Relaxed structures: R-3 La4Ti3O12(01-12) on Fd-3m Si(110)

2 cells of La4Ti3O12(01-12) on 5 of Si(110), with [2-1-10] along [001]; the film is strained by +3.6% and −2.1% in the plane and −0.3% along its normal. The learned potential PET-MAD placed the film on the substrate, for up to three pairs of terminations. DFT then relaxed up to 6 Å on each side of the interface, with the rest of the substrate held and the rest of the film rigid, and the same atoms of each slab alone.

The interface (10 H, 32 La, 96 O, 120 Si and 24 Ti atoms), relaxed in r2SCAN+rVV10:
282
Lattice="0 5.431 0 -19.2015 0 0 0 0 56" pbc="T T F"
H -19.193 2.223 7.339
H -15.353 2.223 7.339
H -11.513 2.223 7.339
H -7.673 2.223 7.339
H -3.832 2.223 7.339
H -17.27 4.58 7.339
H -13.43 4.58 7.339
H -9.589 4.58 7.339
H -5.749 4.58 7.339
H -1.909 4.58 7.339
Si -17.274 0.02 8.555
Si -13.434 0.02 8.555
Si -9.593 0.02 8.555
Si -5.753 0.02 8.555
Si -1.913 0.02 8.555
Si -19.193 1.355 8.556
Si -15.353 1.355 8.556
Si -11.513 1.355 8.556
Si -7.672 1.355 8.556
Si -3.832 1.355 8.556
Si -19.196 2.723 10.455
Si -15.355 2.723 10.455
Si -11.515 2.723 10.455
Si -7.675 2.723 10.455
Si -3.834 2.723 10.455
Si -17.275 4.077 10.454
Si -13.434 4.077 10.454
Si -9.594 4.077 10.454
Si -5.754 4.077 10.454
Si -1.913 4.077 10.454
Si -17.279 0.004 12.369
Si -13.439 0.004 12.369
Si -9.598 0.004 12.369
Si -5.758 0.004 12.369
Si -1.918 0.004 12.369
Si -19.198 1.359 12.368
Si -15.357 1.359 12.368
Si -11.517 1.359 12.368
Si -7.677 1.359 12.368
Si -3.836 1.359 12.368
Si -15.361 2.716 14.282
Si -11.521 2.716 14.282
Si -7.681 2.716 14.282
Si -3.84 2.716 14.282
Si 0 2.716 14.282
Si -17.281 4.073 14.282
Si -13.441 4.073 14.282
Si -9.601 4.073 14.282
Si -5.76 4.073 14.282
Si -1.92 4.073 14.282
Si -17.281 0 16.203
Si -13.441 0 16.203
Si -9.601 0 16.203
Si -5.76 0 16.203
Si -1.92 0 16.203
Si -15.361 1.358 16.203
Si -11.521 1.358 16.203
Si -7.681 1.358 16.203
Si -3.84 1.358 16.203
Si 0 1.358 16.203
Si -15.361 2.716 18.123
Si -11.521 2.716 18.123
Si -7.681 2.716 18.123
Si -3.84 2.716 18.123
Si 0 2.716 18.123
Si -17.281 4.073 18.123
Si -13.441 4.073 18.123
Si -9.601 4.073 18.123
Si -5.76 4.073 18.123
Si -1.92 4.073 18.123
Si -17.281 0 20.043
Si -13.441 0 20.043
Si -9.601 0 20.043
Si -5.76 0 20.043
Si -1.92 0 20.043
Si -15.361 1.358 20.043
Si -11.521 1.358 20.043
Si -7.681 1.358 20.043
Si -3.84 1.358 20.043
Si 0 1.358 20.043
Si -15.361 2.716 21.963
Si -11.521 2.716 21.963
Si -7.681 2.716 21.963
Si -3.84 2.716 21.963
Si 0 2.716 21.963
Si -17.281 4.073 21.963
Si -13.441 4.073 21.963
Si -9.601 4.073 21.963
Si -5.76 4.073 21.963
Si -1.92 4.073 21.963
Si -17.281 0 23.883
Si -13.441 0 23.883
Si -9.601 0 23.883
Si -5.76 0 23.883
Si -1.92 0 23.883
Si -15.361 1.358 23.883
Si -11.521 1.358 23.883
Si -7.681 1.358 23.883
Si -3.84 1.358 23.883
Si 0 1.358 23.883
Si -5.745 4.048 25.747
Si -11.541 2.725 25.813
Si -7.673 2.706 25.826
Si -3.816 2.725 25.78
Si -0.021 2.703 25.795
Si -17.283 4.077 25.815
Si -13.461 4.094 25.835
Si -9.606 4.063 25.799
Si -1.926 4.085 25.84
Si -15.361 2.711 25.857
Si -5.656 0.049 27.61
Si -17.288 0.039 27.709
Si -9.611 0 27.702
Si -11.563 1.317 27.749
Si -7.649 1.294 27.737
Si -0.087 1.269 27.661
Si -3.811 1.452 27.737
Si -13.49 5.408 27.798
Si -15.372 1.405 27.864
Si -1.979 5.322 27.872
Si -5.447 3.69 29.038
Si -11.519 3.074 29.265
Si -0.076 2.774 29.363
Si -7.518 2.808 29.53
Si -17.413 4.104 29.562
Si -9.506 4.163 29.65
Si -15.413 2.857 29.786
Si -2.06 3.918 29.833
Si -3.81 2.322 29.947
Si -13.422 4.273 29.89
O -7.231 2.26 31.101
O -2.012 4.674 31.316
O -15.698 2.288 31.38
La -6.382 0.024 31.671
La -15.889 5.381 31.803
La -9.367 2.491 32.3
La -18.799 2.63 32.328
O -8.615 0.122 32.36
O -18.276 0.375 32.372
O -11.44 3.751 32.422
O -11.283 1.163 32.525
Ti -2.915 0.256 32.618
O -4.534 3.965 32.605
O -1.887 1.738 32.694
Ti -12.373 5.202 32.753
O -4.615 1.142 33.047
O -14.237 4.176 33.067
O -13.869 1.363 33.388
Ti -15.194 2.645 33.496
Ti -5.595 2.785 33.493
O -16.862 3.802 33.513
O -6.879 4.146 33.677
O -7.017 1.448 34.041
O -16.463 1.158 34.063
Ti -18.15 5.332 34.13
Ti -8.513 5.3 34.153
O -0.178 3.937 34.305
O -9.474 3.751 34.391
O -2.72 5.145 34.368
La -11.849 2.548 34.545
O -12.205 4.993 34.632
La -2.262 2.76 34.761
O -9.7 1.12 34.869
O -0.037 1.231 34.885
O -4.997 2.953 35.227
La -5.099 0.015 35.324
O -14.929 2.957 35.368
La -14.586 5.384 35.364
La -17.491 2.613 35.998
La -8.022 2.608 36.017
O -17.477 5.022 36.083
O -7.757 5.074 36.071
O -3.313 1.427 36.533
O -12.94 1.452 36.496
La -10.819 5.332 36.713
La -1.091 5.411 36.742
O -10.471 2.959 36.811
O -0.862 2.999 36.816
O -13.119 4.221 37.088
O -3.518 4.221 37.088
O -15.527 1.137 37.341
O -5.926 1.137 37.341
Ti -14.098 2.642 37.264
Ti -4.497 2.642 37.264
O -15.715 3.859 37.849
O -6.114 3.859 37.849
Ti -16.951 5.359 37.946
Ti -7.351 5.359 37.946
O -18.186 1.434 38.049
O -8.586 1.434 38.049
Ti -10.206 2.642 38.629
Ti -0.605 2.642 38.629
O -18.379 4.151 38.551
O -8.778 4.151 38.551
O -11.186 1.064 38.805
O -1.585 1.064 38.805
O -13.854 2.31 39.1
O -4.253 2.31 39.1
La -13.541 5.347 39.152
La -3.941 5.347 39.152
O -11.396 3.836 39.397
O -1.795 3.836 39.397
O -16.521 0.229 39.835
O -6.92 0.229 39.835
La -16.354 2.646 39.861
La -6.753 2.646 39.861
La -9.68 5.351 40.524
La -0.079 5.351 40.524
O -19.105 2.34 40.556
O -9.504 2.34 40.556
O -14.63 4.164 40.996
O -5.029 4.164 40.996
La -12.494 2.652 41.236
La -2.893 2.652 41.236
O -12.175 0.258 41.29
O -2.574 0.258 41.29
O -14.841 1.505 41.586
O -5.24 1.505 41.586
O -17.249 3.853 41.839
O -7.648 3.853 41.839
Ti -15.82 5.357 41.762
Ti -6.219 5.357 41.762
O -17.437 1.144 42.347
O -7.836 1.144 42.347
Ti -18.674 2.643 42.444
Ti -9.073 2.643 42.444
O -10.308 4.15 42.547
O -0.707 4.15 42.547
O -10.5 1.435 43.049
O -0.899 1.435 43.049
Ti -11.928 5.357 43.127
Ti -2.327 5.357 43.127
O -12.908 3.78 43.303
O -3.307 3.78 43.303
O -15.576 5.025 43.598
O -5.975 5.025 43.598
La -15.263 2.631 43.65
La -5.663 2.631 43.65
O -13.143 1.149 43.831
O -3.543 1.149 43.831
O -18.119 2.923 44.267
O -8.518 2.923 44.267
La -18.062 5.375 44.349
La -8.461 5.375 44.349
La -11.389 2.606 45.016
La -1.789 2.606 45.016
O -11.431 5.07 45.13
O -1.831 5.07 45.13
O -16.315 1.431 45.596
O -6.714 1.431 45.596
O -13.809 3.005 45.77
O -4.208 3.005 45.77
La -14.085 5.429 45.767
La -4.485 5.429 45.767
O -16.615 4.254 46.063
O -7.014 4.254 46.063
O -18.982 1.124 46.224
O -9.381 1.124 46.224
Ti -17.564 2.667 46.209
Ti -7.963 2.667 46.209
O -9.671 3.712 46.553
O -0.07 3.712 46.553
Ti -10.802 5.241 47.041
Ti -1.201 5.241 47.041
O -11.909 1.395 47.213
O -2.309 1.395 47.213
Ti -13.714 2.784 47.593
Ti -4.113 2.784 47.593
O -12.02 3.966 47.745
O -2.419 3.966 47.745
O -14.641 1.234 47.8
O -5.04 1.234 47.8
La -16.705 0.061 48.011
La -7.104 0.061 48.011
O -17.489 2.433 48.099
O -7.888 2.433 48.099
O -14.791 4.05 48.133
O -5.191 4.05 48.133
La -10.165 2.463 48.489
La -0.565 2.463 48.489
O -9.792 0.088 48.65
O -0.191 0.088 48.65

The strained slab of R-3 La4Ti3O12(01-12) alone (32 La, 96 O and 24 Ti atoms), relaxed in r2SCAN+rVV10:
152
Lattice="0 5.431 0 -19.2015 0 0 0 0 30.24" pbc="T T F"
O -16.26 2.468 6.659
O -6.659 2.468 6.658
La -15.879 0.051 6.814
La -6.278 0.051 6.814
O -11.235 3.928 7.147
O -1.635 3.927 7.146
O -18.165 0.094 7.207
O -8.565 0.094 7.207
La -18.878 2.502 7.313
La -9.277 2.502 7.313
O -11.384 1.302 7.514
O -1.784 1.302 7.513
O -14.029 4.021 7.571
O -4.428 4.021 7.571
Ti -12.312 5.181 7.721
Ti -2.711 5.181 7.721
O -14.12 1.165 8.112
O -4.52 1.165 8.112
Ti -15.238 2.72 8.262
Ti -5.637 2.72 8.262
O -16.386 4.26 8.741
O -6.785 4.26 8.741
O -16.681 1.425 9.05
O -7.08 1.425 9.05
Ti -18.083 5.314 9.097
Ti -8.482 5.314 9.097
O -19.031 3.723 9.26
O -9.43 3.723 9.26
La -11.923 2.526 9.546
La -2.322 2.526 9.546
O -12.207 4.955 9.536
O -2.607 4.955 9.536
O -9.719 1.107 9.735
O -0.118 1.107 9.735
O -14.672 2.903 10.198
O -5.071 2.903 10.198
La -14.665 5.359 10.297
La -5.064 5.359 10.297
La -17.543 2.601 10.965
La -7.942 2.601 10.965
O -17.488 5.057 11.038
O -7.887 5.057 11.038
O -12.904 1.399 11.463
O -3.303 1.399 11.463
O -10.475 2.939 11.717
O -0.874 2.939 11.717
La -10.77 5.319 11.673
La -1.169 5.319 11.673
O -13.126 4.197 12.01
O -3.525 4.197 12.01
Ti -14.104 2.618 12.186
Ti -4.504 2.618 12.186
O -15.534 1.113 12.263
O -5.933 1.113 12.263
O -15.722 3.835 12.771
O -6.121 3.835 12.771
Ti -16.958 5.335 12.868
Ti -7.357 5.335 12.868
O -18.193 1.41 12.971
O -8.592 1.41 12.971
O -18.386 4.127 13.473
O -8.785 4.127 13.473
Ti -10.212 2.618 13.551
Ti -0.612 2.618 13.551
O -11.193 1.04 13.727
O -1.592 1.04 13.727
O -13.86 2.285 14.022
O -4.26 2.285 14.022
La -13.548 5.323 14.074
La -3.947 5.323 14.074
O -11.402 3.812 14.319
O -1.802 3.812 14.319
O -16.527 0.205 14.757
O -6.927 0.205 14.757
La -16.36 2.622 14.783
La -6.76 2.622 14.783
La -9.687 5.326 15.446
La -0.086 5.326 15.446
O -19.112 2.316 15.478
O -9.511 2.316 15.478
O -14.637 4.14 15.918
O -5.036 4.14 15.918
O -12.182 0.234 16.213
O -2.581 0.234 16.213
La -12.501 2.628 16.158
La -2.9 2.628 16.158
O -14.848 1.481 16.508
O -5.247 1.481 16.508
Ti -15.827 5.333 16.684
Ti -6.226 5.333 16.684
O -17.256 3.829 16.761
O -7.655 3.829 16.761
O -17.444 1.119 17.269
O -7.843 1.119 17.269
Ti -18.68 2.619 17.366
Ti -9.08 2.619 17.366
O -10.315 4.126 17.469
O -0.714 4.126 17.469
O -10.507 1.411 17.971
O -0.906 1.411 17.971
Ti -11.934 5.333 18.049
Ti -2.334 5.333 18.049
O -12.915 3.755 18.225
O -3.314 3.755 18.225
O -15.582 5.001 18.52
O -5.982 5.001 18.52
La -15.27 2.607 18.572
La -5.669 2.607 18.572
O -13.15 1.125 18.753
O -3.55 1.125 18.753
O -18.125 2.898 19.189
O -8.525 2.898 19.189
La -18.069 5.351 19.271
La -8.468 5.351 19.271
La -11.396 2.581 19.938
La -1.796 2.581 19.938
O -11.438 5.046 20.053
O -1.837 5.046 20.053
O -16.322 1.407 20.518
O -6.721 1.407 20.518
O -13.816 2.981 20.692
O -4.215 2.981 20.692
La -14.092 5.405 20.689
La -4.492 5.405 20.689
O -16.621 4.23 20.985
O -7.021 4.23 20.985
O -18.988 1.1 21.146
O -9.387 1.1 21.146
Ti -17.571 2.643 21.132
Ti -7.97 2.643 21.132
O -9.677 3.688 21.475
O -0.077 3.688 21.475
Ti -10.809 5.217 21.963
Ti -1.208 5.217 21.963
O -11.916 1.371 22.135
O -2.316 1.371 22.135
Ti -13.721 2.76 22.515
Ti -4.12 2.76 22.515
O -14.648 1.21 22.722
O -5.047 1.21 22.722
O -12.026 3.941 22.667
O -2.426 3.941 22.667
La -16.712 0.037 22.933
La -7.111 0.037 22.933
O -17.496 2.409 23.021
O -7.895 2.409 23.021
O -14.798 4.025 23.055
O -5.197 4.025 23.055
La -10.172 2.439 23.411
La -0.571 2.439 23.411
O -9.799 0.064 23.572
O -0.198 0.064 23.572
